Relaxed structures from a DFT study of gaseous InH(OtBu); name: (tert-butoxo)hydridoindium

They can include metastable forms and fragments. An ion may have rearranged or come apart. Learned potentials proposed many of the starting structures.

The neutral form of InH(OtBu) (4 C, 10 H, 1 In and 1 O atoms, doublet), relaxed in ωB97X-D3(BJ):
16
pbc="F F F"
In -2.08 -0.86 -1.843
H -3.331 -0.045 -2.782
C 0.57 1.465 0.667
C 0.08 0.134 0.085
C -0.394 -0.792 1.213
C 1.204 -0.537 -0.714
O -1.007 0.443 -0.774
H -0.246 1.956 1.22
H 1.42 1.314 1.352
H 0.887 2.136 -0.145
H -1.23 -0.326 1.756
H 0.415 -1.006 1.931
H -0.741 -1.755 0.798
H 2.086 -0.739 -0.086
H 0.857 -1.5 -1.129
H 1.51 0.111 -1.55

The cation of InH(OtBu) (4 C, 10 H, 1 In and 1 O atoms, charge +1, singlet), relaxed in ωB97X-D3(BJ):
16
pbc="F F F"
In -1.948 0.89 -1.612
H -3.473 0.904 -2.236
C 1.747 0.428 0.271
C 0.28 0.095 0.023
C -0.579 0.344 1.26
C 0.099 -1.325 -0.506
O -0.16 1.026 -1.025
H 2.156 -0.231 1.051
H 1.853 1.471 0.601
H 2.333 0.288 -0.649
H -1.647 0.112 1.053
H -0.502 1.392 1.586
H -0.281 -0.305 2.097
H -0.976 -1.543 -0.698
H 0.437 -2.076 0.224
H 0.66 -1.47 -1.441

The anion of InH(OtBu) (4 C, 10 H, 1 In and 1 O atoms, charge -1, singlet), relaxed in ωB97X-D3(BJ):
16
pbc="F F F"
In 2.347 1.73 -1.262
H 0.838 2.877 -1.011
C -0.908 0.067 -1.062
C 0.158 -0.25 0.005
C 0.039 -1.732 0.415
C -0.087 0.637 1.242
O 1.441 -0.043 -0.502
H -0.817 1.123 -1.363
H -0.737 -0.567 -1.949
H -1.935 -0.111 -0.694
H 0.223 -2.372 -0.464
H -0.958 -1.974 0.829
H 0.805 -1.968 1.172
H 0.672 0.412 2.011
H -1.09 0.477 1.68
H 0.009 1.696 0.954
